Relaxed crystal structures

NbRhAs (Pnma), relaxed in r2SCAN:
{"group": "Pnma", "cell": {"a": 6.463, "b": 3.884, "c": 7.366}, "sites": [["Nb", "4c", 0.0306, 0.25, 0.1672], ["Rh", "4c", 0.1492, 0.25, 0.5605], ["As", "4c", 0.7651, 0.25, 0.6269]]}

TaRhAs (Pnma), relaxed in r2SCAN:
{"group": "Pnma", "cell": {"a": 6.451, "b": 3.85, "c": 7.396}, "sites": [["Ta", "4c", 0.0296, 0.25, 0.1628], ["Rh", "4c", 0.1525, 0.25, 0.5633], ["As", "4c", 0.7687, 0.25, 0.6287]]}

Ti2NbRh3As3 (Imm2), relaxed in r2SCAN:
{"group": "Imm2", "cell": {"a": 4.166, "b": 12.495, "c": 5.903}, "sites": [["Nb", "2a", 0, 0, 0], ["Ti", "4d", 0, 0.3335, 0.001], ["As", "2a", 0, 0, 0.5003], ["As", "4d", 0, 0.3309, 0.5008], ["Rh", "2b", 0, 0.5, 0.2516], ["Rh", "4d", 0, 0.1666, 0.25]]}

Ti3Rh3As2Te (Imm2), relaxed in r2SCAN:
{"group": "Imm2", "cell": {"a": 4.196, "b": 12.707, "c": 5.96}, "sites": [["Ti", "2a", 0, 0, 0], ["Ti", "4d", 0, 0.3267, -0.0038], ["Te", "2a", 0, 0, 0.4909], ["As", "4d", 0, 0.3344, 0.4989], ["Rh", "2b", 0, 0.5, 0.2583], ["Rh", "4d", 0, 0.174, 0.2434]]}

Ti2VRh3As3 (Imm2), relaxed in r2SCAN:
{"group": "Imm2", "cell": {"a": 4.15, "b": 12.432, "c": 5.785}, "sites": [["V", "2a", 0, 0, 0], ["Ti", "4d", 0, 0.3337, -0.0002], ["As", "2a", 0, 0, 0.5039], ["As", "4d", 0, 0.3322, 0.4988], ["Rh", "2b", 0, 0.5, 0.2538], ["Rh", "4d", 0, 0.1643, 0.2483]]}

Ti2VRh3As3 (I-4m2), relaxed in r2SCAN:
{"group": "I-4m2", "cell": {"a": 4.118, "c": 17.587}, "sites": [["V", "2a", 0, 0, 0], ["Ti", "4e", 0, 0, 0.334], ["As", "2b", 0, 0, 0.5], ["As", "4e", 0, 0, 0.1663], ["Rh", "2d", 0, 0.5, 0.75], ["Rh", "4f", 0, 0.5, 0.0825]]}

Ti2VRh3As3 (I-4m2), relaxed in PBE:
{"group": "I-4m2", "cell": {"a": 4.145, "c": 17.675}, "sites": [["V", "2a", 0, 0, 0], ["Ti", "4e", 0, 0, 0.334], ["As", "2b", 0, 0, 0.5], ["As", "4e", 0, 0, 0.1661], ["Rh", "2d", 0, 0.5, 0.75], ["Rh", "4f", 0, 0.5, 0.0821]]}
